Relaxed structures: Ia-3 In2O3(100) on Cmcm CaSO4(010)

1 cell of In2O3(100) on 2 of CaSO4(010), with [010] along [10-1]; the film is strained by −2.9% and −3.2% in the plane and +3.1% along its normal. The learned potential PET-MAD placed the film on the substrate, for up to three pairs of terminations. DFT then relaxed up to 6 Å on each side of the interface, with the rest of the substrate held and the rest of the film rigid, and the same atoms of each slab alone.

The interface (24 Ca, 64 In, 192 O and 24 S atoms), relaxed in r2SCAN+rVV10:
304
Lattice="6.9452 6.9712 0 -6.9452 6.9712 0 0 0 56" pbc="T T F"
O -4.704 8.713 7.308
O -2.249 8.717 7.298
O 2.242 8.713 7.308
O 4.696 8.717 7.298
S -3.473 8.713 8.105
S 3.472 8.713 8.105
Ca -0.003 1.737 8.186
Ca -0.003 8.708 8.186
O 0.01 4.022 8.394
O 0 6.422 8.389
O 0.01 10.993 8.394
O 0 13.393 8.389
O -3.467 7.513 9.01
O 3.478 7.513 9.01
O -3.47 9.911 9.013
O 3.475 9.911 9.013
S 0.001 5.223 9.236
S 0.001 12.194 9.236
Ca -3.475 5.225 9.504
Ca 3.47 5.225 9.504
O -1.192 5.22 10.136
O 1.187 5.23 10.146
O -1.192 12.192 10.136
O 1.187 12.201 10.146
O -1.188 1.74 10.382
O 1.19 1.741 10.381
O -1.188 8.712 10.382
O 1.19 8.712 10.381
Ca -3.473 8.712 11.19
Ca 3.472 8.712 11.19
S 0.001 1.741 11.258
S 0.001 8.713 11.258
O -3.472 4.044 11.592
O 3.473 4.044 11.592
O -3.473 6.409 11.589
O 3.473 6.409 11.589
O 0.001 0.558 12.143
O 0.002 2.925 12.143
O 0.001 7.529 12.143
O 0.002 9.896 12.143
Ca 0 5.228 12.436
Ca 0 12.199 12.436
S -3.473 5.227 12.482
S 3.473 5.227 12.482
O -4.661 5.228 13.348
O -2.284 5.228 13.348
O 2.284 5.228 13.348
O 4.661 5.228 13.348
O -4.661 8.714 13.482
O -2.284 8.714 13.482
O 2.284 8.714 13.482
O 4.661 8.714 13.482
Ca 0 1.743 14.338
Ca 0 8.714 14.338
S -3.473 8.714 14.355
S 3.473 8.714 14.355
O 0 4.049 14.681
O 0 6.408 14.681
O 0 11.02 14.681
O 0 13.379 14.681
O -3.473 7.534 15.239
O 3.473 7.535 15.239
O -3.473 9.894 15.239
O 3.473 9.894 15.239
Ca -3.473 5.228 15.582
S 0 5.228 15.565
Ca 3.473 5.228 15.582
S 0 12.2 15.565
O -1.188 5.228 16.438
O 1.188 5.228 16.438
O -1.188 12.2 16.438
O 1.188 12.2 16.438
O -1.188 1.743 16.572
O 1.188 1.743 16.572
O -1.188 8.714 16.572
O 1.188 8.714 16.572
S 0 1.743 17.445
Ca -3.473 8.714 17.428
S 0 8.714 17.445
Ca 3.473 8.714 17.428
O -3.473 4.049 17.771
O 3.473 4.049 17.771
O -3.473 6.408 17.771
O 3.473 6.408 17.771
O 0 0.563 18.329
O 0 2.922 18.329
O 0 7.535 18.329
O 0 9.894 18.329
S -3.473 5.228 18.655
Ca 0 5.228 18.672
S 3.473 5.228 18.655
Ca 0 12.2 18.672
O -4.661 5.228 19.528
O -2.284 5.228 19.528
O 2.284 5.228 19.528
O 4.661 5.228 19.528
O -4.661 8.714 19.662
O -2.284 8.714 19.662
O 2.284 8.714 19.662
O 4.661 8.714 19.662
Ca 0.012 1.682 20.534
Ca -0.011 8.728 20.541
S 3.473 8.717 20.515
S -3.473 8.709 20.558
O -0.032 4.01 20.821
O 0.019 10.994 20.845
O 0.051 6.386 20.858
O -0.026 13.357 20.873
O -3.465 7.524 21.443
O 3.464 7.522 21.387
O 3.48 9.904 21.397
O -3.481 9.885 21.464
S 0.01 5.183 21.711
Ca 3.529 5.221 21.693
Ca -3.531 5.225 21.825
S -0.012 12.163 21.771
O 1.204 5.121 22.592
O -1.177 5.222 22.598
O -1.231 12.127 22.59
O 1.185 12.18 22.619
O -1.234 1.619 22.738
O 1.23 8.722 22.748
O 1.117 1.706 22.94
O -1.118 8.835 22.952
Ca 3.47 8.692 23.397
S -0.129 1.687 23.721
S 0.124 8.769 23.736
O 3.396 6.192 23.788
Ca -3.466 8.553 23.858
O -3.421 6.253 24.022
O -3.387 3.873 24.107
O -0.313 2.9 24.578
O 0.187 7.558 24.607
O -0.226 0.529 24.664
Ca 0.016 5.237 24.684
O 0.339 9.931 24.658
S -3.378 5.098 24.968
S 3.392 6.22 25.26
O 3.421 7.768 25.48
O -4.894 8.894 25.616
O -2.08 8.919 25.623
O -2.107 5.133 25.722
O -4.564 5.091 25.824
O 4.589 5.644 25.831
O 2.14 5.688 25.792
Ca 0.035 12.293 25.795
In 0.357 1.649 26.674
In -0.378 9.035 26.688
In -3.489 8.894 27.135
In 3.459 8.847 27.231
O -1.374 2.226 27.708
O -0.091 10.934 27.684
O 0.074 13.725 27.697
O 1.342 8.509 27.754
O -3.489 6.836 27.946
O 3.46 3.951 27.972
O 3.287 10.562 28.329
O 1.58 1.961 28.418
O 3.636 7.163 28.421
O -1.615 8.792 28.425
In -5.192 6.932 29.13
In -1.766 10.787 29.134
In 5.552 7.32 29.172
In 1.379 10.382 29.157
In -1.86 3.541 29.349
In 2.041 3.69 29.432
In -2.068 7.051 29.413
In 1.836 7.191 29.389
O 0.109 3.593 30.27
O 5.137 5.599 30.315
O -0.142 7.149 30.28
O 1.805 12.104 30.297
O -2.021 5.21 30.613
O 1.987 5.519 30.65
O 0.23 0.385 30.654
O -3.659 7.434 30.744
O 2.033 8.848 30.672
O 4.899 8.88 30.665
O -3.303 10.273 30.744
O -0.24 10.354 30.65
In -0.02 5.369 31.541
In -0.003 12.337 31.524
In -0.222 2.072 31.858
In 3.723 5.138 31.88
In -3.738 5.598 31.874
In 0.207 8.672 31.861
In 3.467 8.855 32.23
In -3.479 8.854 32.259
O 1.463 1.691 33.047
O -3.289 3.895 33.043
O 3.274 6.844 33.042
O -1.476 9.05 33.047
O -0.098 3.959 33.112
O 0.084 6.78 33.113
O -1.413 12.253 33.115
O 1.401 12.431 33.116
O -1.66 1.71 33.459
O 3.288 3.707 33.458
O -3.301 7.033 33.458
O 1.647 9.031 33.461
In 1.486 3.384 34.494
In -1.742 3.627 34.491
In 4.959 6.872 34.49
In -5.215 7.113 34.492
In 1.73 7.112 34.492
In -1.5 7.354 34.495
In -1.742 10.599 34.492
In 1.974 10.84 34.49
O -0.184 0.221 35.526
O 1.812 5.195 35.523
O -1.825 5.545 35.523
O 0.171 10.519 35.526
O -0.198 3.359 35.941
O 4.935 5.177 35.937
O -4.948 5.564 35.937
O 0.183 7.382 35.941
O 3.375 7.445 35.87
O -4.886 8.766 35.869
O -2.072 8.945 35.867
O 3.558 10.266 35.871
In -0.006 5.37 36.766
In -0.006 12.341 36.767
In 0.225 1.646 37.106
In -3.247 5.132 37.108
In 3.235 5.607 37.108
In -0.236 9.094 37.105
In -3.478 8.854 37.448
In 3.466 8.856 37.447
O -1.476 2.079 38.277
O 3.656 3.895 38.273
O -1.413 5.282 38.346
O 1.401 5.459 38.346
O -3.671 6.844 38.273
O 1.463 8.662 38.277
O -0.098 10.931 38.343
O 0.084 13.751 38.344
O 1.647 2.059 38.691
O -3.657 3.707 38.688
O 3.644 7.033 38.688
O -1.66 8.681 38.69
In -1.742 3.627 39.722
In 1.974 3.869 39.72
In -1.986 6.871 39.721
In -5.216 7.112 39.722
In 1.73 7.113 39.722
In 5.445 7.354 39.725
In 1.487 10.356 39.724
In -1.742 10.599 39.721
O 0.172 3.548 40.756
O -5.134 5.195 40.754
O 5.12 5.545 40.754
O -0.184 7.192 40.757
O -3.57 7.445 41.1
O 2.059 8.766 41.1
O 4.873 8.945 41.098
O -3.387 10.266 41.101
O 0.183 0.411 41.171
O -2.01 5.176 41.167
O 1.997 5.564 41.167
O -0.198 10.33 41.171
In -0.006 5.37 41.964
In -0.006 12.341 41.978
In -0.236 2.129 42.321
In 3.677 5.165 42.344
In -3.689 5.575 42.345
In 0.221 8.611 42.321
In -3.479 8.856 42.697
In 3.466 8.856 42.653
O -3.251 3.868 43.488
O -0.162 3.95 43.482
O 0.145 6.79 43.483
O 3.236 6.873 43.485
O 1.475 1.734 43.622
O -1.488 9.01 43.622
O -1.427 12.298 43.583
O 1.414 12.386 43.585
O -1.644 1.695 43.857
O 1.628 9.048 43.857
O 3.322 3.683 43.984
O -3.335 7.06 43.984
In 1.377 3.561 44.872
In 4.904 6.946 44.92
In -5.277 7.05 44.902
In -1.392 7.182 44.876
In -1.679 10.663 44.903
In 2.026 10.766 44.921
In -1.707 3.466 45.062
In 1.693 7.274 45.058
O 1.777 5.31 45.843
O -1.793 5.434 45.843
O 6.765 7.117 45.857
O 0.166 10.608 45.858
O -0.043 3.283 46.347
O 3.469 7.447 46.299
O 0.031 7.462 46.347
O 3.46 10.272 46.303
O 4.9 4.928 46.722
O -4.912 5.823 46.726
In -0.005 12.347 46.921
In -0.007 5.372 47.375
In -3.116 4.982 47.455
In 3.101 5.766 47.452
O -1.638 5.318 48.692
O 1.624 5.424 48.689

The strained slab of Ia-3 In2O3(100) alone (64 In and 96 O atoms), relaxed in r2SCAN+rVV10:
160
Lattice="6.9452 6.9712 0 -6.9452 6.9712 0 0 0 38.4" pbc="T T F"
O -5.105 8.805 7.629
O -1.833 8.906 7.629
In 0.36 1.487 8.858
In -3.469 8.854 8.922
In -0.354 9.254 8.858
In 3.475 8.855 9.347
O -1.429 2.317 9.598
O 1.435 8.421 9.6
O 3.518 3.919 9.96
O -3.513 6.817 9.96
O 0.005 10.944 10.004
O 0 13.739 10.004
O 1.627 1.955 10.494
O 3.646 7.141 10.456
O -1.62 8.788 10.496
O 3.303 10.571 10.454
In -5.179 6.958 11.247
In -1.761 10.755 11.248
In -1.804 3.551 11.402
In 2.089 3.693 11.434
In -2.084 7.049 11.433
In 1.808 7.189 11.404
In 5.509 7.286 11.379
In 1.442 10.426 11.378
O 0.139 3.585 12.326
O -0.135 7.156 12.327
O -5.107 5.178 12.445
O 5.114 5.563 12.447
O -1.996 5.216 12.681
O 2 5.525 12.682
O 2.053 8.808 12.736
O 4.898 8.904 12.735
O 0.228 0.383 12.828
O -3.619 7.438 12.824
O -3.321 10.274 12.824
O -0.222 10.358 12.828
In 0.002 5.37 13.604
In 0.003 12.341 13.648
In -0.207 2.091 13.957
In 3.706 5.128 13.979
In -3.7 5.612 13.978
In 0.212 8.65 13.958
In -3.469 8.856 14.342
In 3.475 8.855 14.325
O 1.473 1.691 15.14
O -3.28 3.895 15.136
O 3.283 6.845 15.136
O -1.467 9.05 15.14
O -0.089 3.96 15.206
O 0.093 6.78 15.207
O -1.403 12.253 15.209
O 1.41 12.431 15.209
O -1.651 1.71 15.553
O 3.297 3.707 15.551
O -3.292 7.033 15.551
O 1.656 9.031 15.554
In 1.496 3.385 16.587
In -1.733 3.628 16.584
In 4.968 6.872 16.584
In -5.206 7.113 16.585
In 1.739 7.113 16.585
In -1.49 7.354 16.588
In -1.733 10.599 16.585
In 1.984 10.841 16.584
O -0.175 0.221 17.62
O 1.821 5.195 17.617
O -1.815 5.545 17.617
O 0.181 10.519 17.619
O -0.188 3.359 18.035
O 4.945 5.177 18.03
O -4.939 5.565 18.03
O 0.192 7.382 18.034
O 3.384 7.446 17.963
O -4.877 8.766 17.963
O -2.063 8.945 17.961
O 3.567 10.266 17.964
In 0.003 5.37 18.86
In 0.003 12.341 18.86
In 0.234 1.647 19.2
In -3.238 5.132 19.202
In 3.244 5.607 19.201
In -0.227 9.094 19.198
In -3.468 8.855 19.542
In 3.476 8.856 19.541
O -1.467 2.079 20.371
O 3.665 3.895 20.367
O -1.403 5.282 20.439
O 1.41 5.46 20.44
O -3.662 6.845 20.366
O 1.473 8.662 20.371
O -0.089 10.931 20.436
O 0.093 13.751 20.437
O 1.656 2.06 20.785
O -3.648 3.707 20.781
O 3.653 7.033 20.781
O -1.651 8.681 20.783
In -1.733 3.628 21.816
In 1.984 3.869 21.814
In -1.977 6.872 21.814
In -5.206 7.113 21.816
In 1.739 7.113 21.816
In 5.455 7.354 21.819
In 1.496 10.356 21.818
In -1.733 10.599 21.815
O 0.181 3.548 22.849
O -5.124 5.195 22.847
O 5.13 5.545 22.847
O -0.175 7.192 22.85
O -3.561 7.446 23.194
O 2.068 8.766 23.193
O 4.882 8.945 23.191
O -3.378 10.266 23.195
O 0.193 0.411 23.264
O -2.001 5.177 23.261
O 2.006 5.565 23.26
O -0.188 10.33 23.265
In 0.003 5.37 24.057
In 0.003 12.341 24.071
In -0.226 2.13 24.415
In 3.686 5.165 24.438
In -3.679 5.575 24.438
In 0.23 8.611 24.415
In 3.475 8.856 24.747
In -3.47 8.856 24.79
O -3.242 3.868 25.581
O -0.152 3.951 25.575
O 0.154 6.791 25.576
O 3.246 6.874 25.579
O 1.484 1.734 25.716
O -1.479 9.011 25.715
O -1.417 12.298 25.676
O 1.423 12.387 25.678
O -1.635 1.695 25.951
O 1.637 9.048 25.95
O 3.332 3.684 26.078
O -3.325 7.06 26.078
In 1.386 3.562 26.966
In 4.914 6.946 27.014
In -5.268 7.05 26.995
In -1.382 7.182 26.97
In -1.67 10.664 26.996
In 2.036 10.766 27.015
In -1.698 3.467 27.155
In 1.702 7.274 27.152
O 1.786 5.31 27.936
O -1.783 5.434 27.936
O 6.774 7.117 27.951
O 0.176 10.608 27.951
O -0.034 3.283 28.44
O 3.478 7.448 28.392
O 0.04 7.463 28.441
O 3.47 10.273 28.397
O 4.909 4.928 28.815
O -4.903 5.824 28.82
In 0.004 12.348 29.014
In -3.107 4.982 29.548
In 0.002 5.372 29.468
In 3.11 5.767 29.545
O -1.629 5.318 30.785
O 1.633 5.425 30.782

The interface (24 Ca, 64 In, 192 O and 24 S atoms), relaxed in r2SCAN+rVV10:
304
Lattice="6.9452 6.9712 0 -6.9452 6.9712 0 0 0 56" pbc="T T F"
O -4.704 8.713 7.277
O -2.249 8.717 7.268
O 2.242 8.713 7.277
O 4.696 8.717 7.268
S -3.473 8.713 8.074
S 3.472 8.713 8.074
Ca -0.003 1.737 8.155
Ca -0.003 8.708 8.155
O 0.01 4.022 8.363
O 0 6.422 8.358
O 0.01 10.993 8.363
O 0 13.393 8.358
O -3.467 7.513 8.979
O 3.478 7.513 8.979
O -3.47 9.911 8.982
O 3.475 9.911 8.982
S 0.001 5.223 9.205
S 0.001 12.194 9.205
Ca -3.475 5.225 9.474
Ca 3.47 5.225 9.474
O -1.192 5.22 10.105
O 1.187 5.23 10.115
O -1.192 12.192 10.105
O 1.187 12.201 10.115
O -1.188 1.74 10.351
O 1.19 1.741 10.35
O -1.188 8.712 10.351
O 1.19 8.712 10.35
S 0.001 1.741 11.227
Ca -3.473 8.712 11.159
S 0.001 8.713 11.227
Ca 3.472 8.712 11.159
O -3.472 4.044 11.561
O 3.473 4.044 11.561
O -3.473 6.409 11.558
O 3.473 6.409 11.558
O 0.001 0.558 12.113
O 0.002 2.925 12.112
O 0.001 7.529 12.113
O 0.002 9.896 12.112
Ca 0 5.228 12.405
Ca 0 12.199 12.405
S -3.473 5.227 12.451
S 3.473 5.227 12.451
O -4.661 5.228 13.317
O -2.284 5.228 13.317
O 2.284 5.228 13.317
O 4.661 5.228 13.317
O -4.661 8.714 13.451
O -2.284 8.714 13.451
O 2.284 8.714 13.451
O 4.661 8.714 13.451
Ca 0 1.743 14.307
S -3.473 8.714 14.324
Ca 0 8.714 14.307
S 3.473 8.714 14.324
O 0 4.049 14.65
O 0 6.408 14.65
O 0 11.02 14.65
O 0 13.379 14.65
O -3.473 7.534 15.208
O 3.473 7.535 15.208
O -3.473 9.894 15.208
O 3.473 9.894 15.208
S 0 5.228 15.534
S 0 12.2 15.534
Ca -3.473 5.228 15.551
Ca 3.473 5.228 15.551
O -1.188 5.228 16.407
O 1.188 5.228 16.407
O -1.188 12.2 16.407
O 1.188 12.2 16.407
O -1.188 1.743 16.541
O 1.188 1.743 16.541
O -1.188 8.714 16.541
O 1.188 8.714 16.541
S 0 1.743 17.414
Ca -3.473 8.714 17.397
S 0 8.714 17.414
Ca 3.473 8.714 17.397
O -3.473 4.049 17.74
O 3.473 4.049 17.74
O -3.473 6.408 17.74
O 3.473 6.408 17.74
O 0 0.563 18.298
O 0 2.922 18.298
O 0 7.535 18.298
O 0 9.894 18.298
S -3.473 5.228 18.624
Ca 0 5.228 18.641
S 3.473 5.228 18.624
Ca 0 12.2 18.641
O -4.661 5.228 19.497
O -2.284 5.228 19.497
O 2.284 5.228 19.497
O 4.661 5.228 19.497
O -4.661 8.714 19.631
O -2.284 8.714 19.631
O 2.284 8.714 19.631
O 4.661 8.714 19.631
Ca -0.018 1.722 20.465
S -3.476 8.737 20.512
Ca -0.035 8.728 20.492
S 3.47 8.722 20.501
O 0.037 13.402 20.748
O 0.125 4.013 20.822
O 0.105 6.397 20.805
O 0.04 11.021 20.812
O -3.475 7.588 21.441
O 3.464 7.553 21.42
O -3.472 9.93 21.393
O 3.479 9.898 21.395
S -0.001 5.211 21.701
Ca -3.557 5.266 21.676
S -0.001 12.235 21.693
Ca 3.453 5.253 21.788
O -1.282 5.196 22.387
O -1.25 12.261 22.445
O 1.183 12.269 22.549
O 1.124 5.228 22.671
O -0.714 8.6 22.87
O -0.619 1.576 23.022
Ca 3.541 8.718 23.529
Ca -2.96 8.862 23.607
O -3.428 4.049 23.773
O -3.278 6.42 23.847
O 1.365 9.173 23.946
O 3.676 4.183 23.95
O 3.299 6.51 24.094
S 0.012 8.674 24.187
S -0.302 1.749 24.445
S -3.12 5.198 24.626
O 0.495 2.956 24.705
O 0.026 7.347 24.816
S 3.779 5.331 24.901
O 0.393 0.601 25.063
O -1.676 1.897 25.124
O -1.675 5.045 25.096
Ca 0.714 5.256 25.143
O -0.782 9.586 25.063
O 5.13 5.568 25.367
O -3.491 8.691 25.682
O -3.915 5.184 25.87
O 2.827 5.116 26.011
Ca 0.061 12.175 26.717
In -5.14 8.432 26.806
In -1.981 8.946 27.081
In -1.987 5.072 27.181
In 4.962 8.577 27.23
O 0.054 2.124 27.699
O 0.044 5.215 27.783
O 2.968 8.441 27.816
O -2.294 6.875 27.906
O -1.816 10.933 27.908
O -5.491 6.734 27.954
O 1.289 11.008 28.063
O -2.182 3.441 28.338
O 5.232 6.836 28.297
O -0.309 8.621 28.27
O -3.823 8.971 28.42
In -0.119 3.576 29.237
In 2.802 10.201 29.184
In -0.436 6.845 29.253
In 3.336 7.098 29.34
In -0.246 10.439 29.34
In 0.006 0.276 29.415
In 3.603 3.755 29.364
In -3.777 7.021 29.373
O 1.736 3.51 30.336
O -3.627 5.05 30.292
O 1.379 7.091 30.314
O -0.309 12.411 30.411
O 3.539 5.485 30.644
O -0.515 1.949 30.651
O -0.479 5.105 30.681
O -2.059 7.329 30.7
O 3.594 8.713 30.693
O -5.261 7.27 30.844
O -1.867 10.169 30.767
O 1.292 10.193 30.814
In 1.502 5.294 31.565
In 1.527 12.189 31.582
In 1.302 2.049 31.928
In -2.196 5.492 31.879
In 1.767 8.518 31.934
In -1.711 12.008 31.944
In -1.941 8.731 32.282
In 5.006 8.78 32.252
O -1.755 3.798 33.085
O 4.808 6.748 33.084
O -3.947 8.565 33.089
O 0.058 8.954 33.089
O 1.436 3.863 33.155
O -4.01 5.363 33.158
O 1.618 6.683 33.156
O 0.122 12.156 33.158
O -0.126 1.613 33.502
O -1.767 6.936 33.5
O 3.181 8.934 33.503
O -2.123 10.581 33.5
In 3.021 3.288 34.536
In -0.208 3.531 34.533
In -3.437 3.773 34.532
In 6.493 6.775 34.532
In -3.681 7.017 34.534
In 3.264 7.016 34.534
In 0.035 7.258 34.537
In -0.208 10.502 34.534
O 3.346 5.098 35.566
O -0.29 5.448 35.566
O -5.595 7.095 35.569
O 1.706 10.422 35.568
O -1.853 3.198 35.913
O 4.909 7.349 35.912
O -3.352 8.669 35.912
O -0.538 8.849 35.91
O 1.337 3.262 35.983
O -3.414 5.468 35.979
O 1.717 7.285 35.983
O -0.476 12.051 35.979
In 1.528 5.273 36.808
In 1.528 12.244 36.809
In 4.769 5.51 37.15
In -5.186 8.521 37.149
In 1.298 8.997 37.147
In -1.713 5.036 37.15
In -1.943 8.758 37.491
In 5.001 8.759 37.489
O 0.058 1.982 38.32
O -2.137 6.748 38.315
O 2.998 8.566 38.32
O -1.755 10.77 38.315
O 0.122 5.185 38.388
O 2.935 5.363 38.389
O -5.327 6.683 38.386
O 1.436 10.834 38.385
O -2.123 3.61 38.73
O 5.178 6.936 38.73
O -0.126 8.584 38.732
O -3.764 8.934 38.733
In 0.034 0.286 39.767
In -0.208 3.531 39.764
In 3.509 3.773 39.763
In -0.452 6.775 39.763
In -3.681 7.016 39.765
In 3.264 7.017 39.764
In 3.021 10.259 39.767
In -0.208 10.502 39.764
O 1.706 3.451 40.798
O -3.599 5.098 40.796
O 1.35 7.096 40.799
O -0.29 12.419 40.796
O -0.538 1.877 41.14
O -2.036 7.349 41.143
O 3.593 8.669 41.142
O -1.853 10.169 41.143
O -0.476 5.08 41.209
O 3.531 5.468 41.209
O -5.228 7.285 41.213
O 1.337 10.233 41.214
In 1.54 12.223 42.006
In 1.513 5.308 42.071
In 1.323 2.045 42.352
In -2.158 5.456 42.383
In 1.777 8.478 42.371
In -1.749 12.101 42.362
In -2.016 8.72 42.688
In 5.003 8.843 42.742
O -0.023 8.801 43.378
O 1.352 3.852 43.55
O -1.672 3.829 43.637
O -4.006 5.283 43.58
O 4.827 6.855 43.62
O 0.087 12.137 43.605
O 1.694 6.696 43.689
O -3.931 8.556 43.704
O -0.046 1.646 43.885
O 3.099 9.024 43.902
O -2.158 10.631 43.875
O -1.785 6.863 43.994
In -0.224 10.349 44.677
In 2.936 3.501 44.833
In 6.632 6.861 44.867
In -3.658 6.863 44.987
In 0.067 7.051 45.007
In -3.347 3.746 45.079
In -0.257 3.333 45.268
In 3.585 7.423 45.342
O 1.53 10.555 45.833
O -2.085 2.281 45.939
O 3.433 5.306 45.864
O -5.489 7.037 45.967
O -0.806 8.793 46.076
O -0.083 5.318 46.185
O 1.569 3.11 46.34
O -3.419 5.348 46.507
O 5.706 6.592 46.656
O 1.812 7.518 46.71
In 1.491 12.309 47.088
In 1.732 5.109 47.206
In 0.782 9.209 47.316
In 4.839 5.054 47.621
O 0.032 11.102 48.062
O 3.153 4.96 48.69

The strained slab of Ia-3 In2O3(100) alone (64 In and 96 O atoms), relaxed in r2SCAN+rVV10:
160
Lattice="6.9452 6.9712 0 -6.9452 6.9712 0 0 0 38.4" pbc="T T F"
O -1.566 3.26 7.731
O -3.469 8.943 7.688
In 1.882 1.981 8.811
In -1.428 4.888 8.914
In -2.045 8.859 9.213
In 4.855 8.868 9.172
O -2.172 6.64 9.714
O 0.221 1.875 9.868
O 2.868 8.726 9.936
O -2.027 10.889 9.978
O 0.3 5.185 10.073
O 5.107 7.111 10.27
O -0.281 8.762 10.265
O -2.066 3.607 10.51
O -3.83 8.693 10.506
O 1.584 12.146 10.534
In -0.231 10.757 11.155
In -0.031 0.231 11.341
In -3.714 6.682 11.284
In -0.386 6.889 11.272
In 2.869 10.387 11.252
In -0.17 3.57 11.449
In 3.305 7.226 11.374
In 3.567 3.618 11.509
O 1.739 3.439 12.42
O 1.383 7.164 12.354
O -0.425 12.493 12.449
O -3.526 4.985 12.537
O 3.509 5.501 12.627
O -2.051 7.326 12.63
O -0.518 1.87 12.71
O -5.247 7.24 12.694
O 1.218 10.258 12.684
O -0.408 5.153 12.831
O 3.566 8.798 12.767
O -1.794 10.188 12.789
In 1.554 5.32 13.614
In 1.502 12.222 13.595
In 1.739 8.6 13.936
In 1.299 1.977 13.953
In -2.126 5.53 13.976
In -1.763 12.022 13.982
In -1.939 8.737 14.265
In 4.991 8.796 14.296
O -1.762 3.815 15.116
O 4.801 6.764 15.115
O -3.955 8.582 15.12
O 0.051 8.97 15.12
O 1.429 3.88 15.186
O -4.017 5.379 15.189
O 1.611 6.7 15.187
O 0.115 12.173 15.189
O -0.133 1.63 15.533
O -1.774 6.953 15.531
O 3.174 8.951 15.534
O -2.13 10.598 15.531
In 3.014 3.305 16.567
In -0.215 3.548 16.564
In -3.444 3.789 16.563
In 6.486 6.792 16.563
In -3.688 7.033 16.565
In 3.257 7.033 16.565
In 0.027 7.274 16.568
In -0.215 10.519 16.565
O 3.339 5.115 17.597
O -0.297 5.465 17.596
O -5.602 7.112 17.599
O 1.699 10.439 17.599
O -1.86 3.215 17.944
O 4.902 7.366 17.943
O -3.359 8.686 17.943
O -0.545 8.866 17.94
O 1.33 3.279 18.014
O -3.421 5.485 18.01
O 1.71 7.302 18.014
O -0.483 12.068 18.01
In 1.521 5.29 18.839
In 1.521 12.261 18.84
In -1.72 5.053 19.181
In 4.762 5.527 19.181
In -5.193 8.538 19.18
In 1.291 9.014 19.178
In -1.95 8.775 19.522
In 4.994 8.776 19.52
O -2.144 6.764 20.346
O -1.762 10.786 20.346
O 0.051 1.999 20.351
O 0.115 5.202 20.419
O 2.928 5.38 20.419
O -5.334 6.7 20.417
O 2.991 8.582 20.351
O 1.429 10.851 20.416
O -2.13 3.627 20.761
O 5.171 6.953 20.761
O -0.133 8.601 20.763
O -3.771 8.951 20.764
In 0.028 0.303 21.798
In -0.215 3.548 21.795
In 3.501 3.789 21.794
In -0.459 6.792 21.794
In -3.688 7.033 21.796
In 3.257 7.033 21.795
In 3.014 10.276 21.798
In -0.215 10.519 21.795
O 1.699 3.468 22.829
O -3.606 5.115 22.827
O 1.343 7.112 22.83
O -0.297 12.436 22.827
O -0.545 1.894 23.171
O -0.483 5.097 23.24
O 3.524 5.485 23.24
O -5.235 7.302 23.244
O -2.043 7.366 23.174
O 3.586 8.686 23.173
O -1.86 10.186 23.174
O 1.33 10.25 23.245
In 1.533 12.24 24.037
In 1.506 5.325 24.102
In 1.316 2.062 24.383
In -2.165 5.473 24.414
In 1.77 8.495 24.402
In -1.756 12.118 24.393
In -2.023 8.737 24.719
In 4.996 8.86 24.773
O -0.03 8.817 25.409
O 1.345 3.868 25.581
O -4.013 5.3 25.611
O 0.08 12.153 25.636
O -1.679 3.846 25.668
O 1.687 6.713 25.72
O 4.82 6.871 25.651
O -3.938 8.573 25.735
O -0.053 1.663 25.916
O 3.092 9.041 25.933
O -2.165 10.648 25.906
O -1.792 6.879 26.025
In -0.231 10.366 26.708
In 2.929 3.518 26.864
In 6.625 6.877 26.898
In -3.665 6.88 27.018
In 0.06 7.068 27.038
In -3.354 3.762 27.11
In -0.264 3.35 27.299
In 3.578 7.44 27.373
O 3.426 5.323 27.895
O 1.523 10.572 27.864
O -2.092 2.297 27.97
O -5.497 7.054 27.997
O -0.813 8.81 28.107
O -0.089 5.335 28.216
O 1.562 3.127 28.371
O -3.426 5.365 28.538
O 5.699 6.609 28.687
O 1.805 7.534 28.741
In 1.484 12.326 29.119
In 1.725 5.125 29.237
In 0.775 9.226 29.347
In 4.832 5.071 29.652
O 0.025 11.119 30.093
O 3.146 4.977 30.721
